Relaxed surfaces of Co3Al2B2 (P2/m)

Miller indices refer to the conventional cell with roughly a = 5.7 Å, b = 2.8 Å, c = 8.6 Å, beta = 98.5°. A slab's termination, or an adsorbate's site, needn't be the most stable one. Unless it was free, the lattice is the bulk crystal's, which may come from another functional.

A (21-1) slab (24 Al, 24 B and 36 Co atoms, net moment 23.6 μB), relaxed in r2SCAN:
84
Lattice="7.9512 0 0 -2.8716 8.6372 0 0 0 24.6578" pbc="T T F"
B 5.937 2.08 7.073
B -1.543 5.128 7.145
Al 2.38 2.986 7.213
B -1.128 3.512 7.15
Al 1.981 0.077 7.275
Co 0.021 1.866 7.315
Al 2.901 5.679 7.348
Al 3.306 8.502 7.31
Co 4.194 1.315 7.382
Co 0.485 4.684 7.394
Co 1.14 7.342 7.529
B -0.607 6.454 7.579
Co 4.812 3.848 7.665
Co 5.285 6.723 7.808
B 3.974 2.412 8.941
B 4.437 5.364 9.034
Co 6.032 2.064 9.226
Al 0.046 0.309 9.253
Co 2.199 1.571 9.267
Al 0.383 3.198 9.252
Co -1.441 4.995 9.311
Al 4.225 0.124 9.441
Al 0.972 5.924 9.409
Co -0.8 7.531 9.464
Co 2.799 4.119 9.568
B 4.897 3.734 9.689
Co 3.31 7.054 9.683
B 5.375 6.678 9.803
B 2.04 2.664 10.919
B 2.523 5.624 11.008
Co 4.1 2.337 11.068
Co 0.278 1.816 11.246
Co 4.575 5.224 11.175
Al 6.081 0.575 11.254
Al 6.443 3.443 11.269
Al 2.288 0.38 11.413
Al -0.952 6.17 11.436
Co 5.214 7.781 11.438
Co 0.867 4.384 11.509
Co 1.379 7.268 11.635
B 2.951 3.987 11.653
B 3.439 6.941 11.749
B 0.139 2.905 12.909
Co 2.199 2.577 13.023
B 0.626 5.858 13.004
Co 2.71 5.462 13.149
Al 4.161 0.828 13.245
Co 6.314 2.064 13.22
Al 4.53 3.675 13.221
Al 0.368 0.633 13.404
Al 5.085 6.402 13.389
Co 3.3 8.029 13.412
Co -0.998 4.621 13.483
Co -0.523 7.508 13.589
B 1.054 4.222 13.65
B 1.537 7.181 13.739
B 6.153 3.167 14.855
Co 0.267 2.791 14.975
B -1.32 6.111 14.968
Co 0.778 5.727 15.09
Al 2.224 1.084 15.216
Co 4.378 2.315 15.194
Al 2.605 3.921 15.249
Co 5.019 4.85 15.346
Al 6.403 0.899 15.405
Al 3.195 6.648 15.405
Co -2.454 7.781 15.431
Co 1.378 8.275 15.391
B -0.86 4.481 15.624
B -0.396 7.433 15.716
Co 6.243 3.122 16.85
Co -1.234 5.998 16.993
Co 2.438 2.504 17.129
B 4.184 3.392 17.079
Al 0.271 1.344 17.348
Al 0.676 4.166 17.309
Co 3.093 5.161 17.264
Co 3.557 7.979 17.343
Co -0.617 8.53 17.276
Al 4.468 1.131 17.382
Al 1.197 6.86 17.445
B 5.121 4.718 17.512
B 4.706 6.334 17.507
B -2.36 7.765 17.585

A (10-1) slab (8 Al, 8 B and 12 Co atoms, net moment 9.9 μB), relaxed in r2SCAN:
28
Lattice="2.7417 0 0 0 9.6378 0 0 0 23.7006" pbc="T T F"
Al 1.371 5.975 7.009
Al 1.371 9.009 7.841
Co 0 1.495 7.851
Co 0 4.426 8.398
B 1.371 2.862 8.51
Co 0 7.082 8.694
B 1.371 1.209 9.264
B 1.371 5.77 9.357
B 1.371 4.1 9.917
Co 0 9.531 9.906
Co 0 2.541 10.202
Al 1.371 7.671 10.702
Co 0 5.405 10.916
Al 1.371 0.827 11.608
Al 1.371 3.549 12.092
Co 0 8.609 12.785
Al 1.371 6.343 12.999
Co 0 1.835 13.498
B 1.371 0.276 13.783
Co 0 4.483 13.794
B 1.371 8.243 14.344
B 1.371 3.167 14.437
Co 0 6.932 15.007
B 1.371 1.514 15.191
Co 0 9.588 15.302
Co 0 2.881 15.85
Al 1.371 5.005 15.859
Al 1.371 8.039 16.692

A (013) slab (24 Al, 24 B and 36 Co atoms, net moment 25.7 μB), relaxed in r2SCAN:
84
Lattice="5.758 0 0 -1.3545 11.8805 0 0 0 24.8055" pbc="T T F"
B 0.323 0.413 7.11
B 4.026 8.411 7.051
Al 3.953 0.769 7.327
Co 0.084 2.492 7.341
Al 4.487 4.75 7.334
Co 3.044 6.745 7.4
Al 1.868 8.89 7.371
Co 3.861 10.479 7.385
Co 2.809 2.915 7.452
Al 1.326 4.909 7.459
B -0.346 9.226 7.63
B 1.676 1.275 7.664
Co -0.114 7.205 7.858
Co 0.522 11.068 7.86
B 4.126 6.381 8.97
B -0.972 10.368 9.065
Co 0.108 0.572 9.25
Co 3.79 8.499 9.224
Al 4.423 2.79 9.306
Al 1.33 2.95 9.43
Co 2.998 4.791 9.355
Al 1.836 6.906 9.443
Al 2.561 10.739 9.372
Co 2.757 0.963 9.468
Co -0.062 5.196 9.79
B -0.359 7.258 9.845
Co 0.616 9.104 9.755
B 0.316 11.235 9.891
B 4.128 4.456 10.95
B 4.779 8.444 11.048
Co 3.827 6.564 11.105
Co 4.503 10.509 11.133
Al 4.428 0.875 11.319
Co 2.982 2.881 11.314
Al 2.57 8.796 11.378
Al 1.317 1.039 11.472
Al 1.838 4.991 11.457
Co 1.417 10.914 11.501
Co -0.089 3.241 11.699
Co 0.585 7.2 11.734
B -0.362 5.326 11.824
B 0.304 9.317 11.877
B 4.1 2.564 12.929
B 4.765 6.554 12.981
Co 3.818 4.681 13.071
Co 4.492 8.64 13.107
Co 2.986 0.967 13.304
Al 2.566 6.89 13.348
Al 3.087 10.842 13.333
Al 1.833 3.085 13.427
Co 1.422 8.999 13.491
Al -0.024 11.005 13.486
Co -0.099 1.371 13.673
Co 0.576 5.316 13.701
B -0.376 3.437 13.757
B 0.276 7.425 13.855
B 4.088 0.646 14.915
B 4.763 4.623 14.96
Co 4.465 6.684 15.016
Co 3.787 2.776 15.05
Co 1.646 10.917 15.338
Al 1.843 1.141 15.433
Al 2.568 4.975 15.362
Al 3.074 8.93 15.375
Co 1.406 7.089 15.451
Al -0.02 9.09 15.5
Co 0.614 3.381 15.581
Co 4.295 11.308 15.556
B 5.376 1.512 15.741
B 0.278 5.5 15.836
Co 3.881 0.812 16.945
Co 4.518 4.676 16.948
B 2.728 10.606 17.142
B 4.75 2.654 17.175
Al 3.077 6.971 17.346
Co 0.542 1.401 17.42
Al 2.536 2.99 17.435
Co 1.36 5.136 17.406
Co 1.595 8.965 17.353
Al -0.084 7.131 17.472
Co 4.319 9.388 17.465
Al 0.45 11.111 17.479
B 4.081 11.467 17.696
B 0.377 3.469 17.755

A (101) slab (12 Al, 12 B and 18 Co atoms, net moment 12.3 μB), relaxed in r2SCAN:
42
Lattice="2.7417 0 0 0 11.1393 0 0 0 26.7224" pbc="T T F"
B 1.371 2.771 7.136
Al 1.371 6.287 7.669
Co 0 8.375 7.666
Al 1.371 10.443 7.733
Co 0 1.533 7.925
Co 0 4.04 7.901
B 1.371 2.787 8.863
B 1.371 8.414 9.039
Co 0 6.972 9.888
Al 1.371 0.742 10.036
Al 1.371 4.806 10.008
Co 0 9.65 10.08
Co 0 2.826 10.271
B 1.371 8.265 10.824
B 1.371 6.555 11.42
Co 0 0.873 12.111
Co 0 5.142 12.222
Al 1.371 10.036 12.239
Al 1.371 2.914 12.301
Co 0 7.87 12.368
B 1.371 6.421 13.169
B 1.371 0.932 13.553
Al 1.371 4.439 14.422
Co 0 10.622 14.355
Co 0 2.211 14.5
Al 1.371 8.457 14.483
Co 0 6.48 14.611
B 1.371 0.798 15.303
B 1.371 10.227 15.899
Co 0 4.527 16.451
Co 0 8.843 16.642
Al 1.371 2.547 16.715
Al 1.371 6.611 16.687
Co 0 0.381 16.835
B 1.371 10.078 17.684
B 1.371 4.566 17.86
Co 0 3.313 18.821
Co 0 5.82 18.797
Al 1.371 8.05 18.989
Al 1.371 1.066 19.053
Co 0 10.117 19.056
B 1.371 4.582 19.586
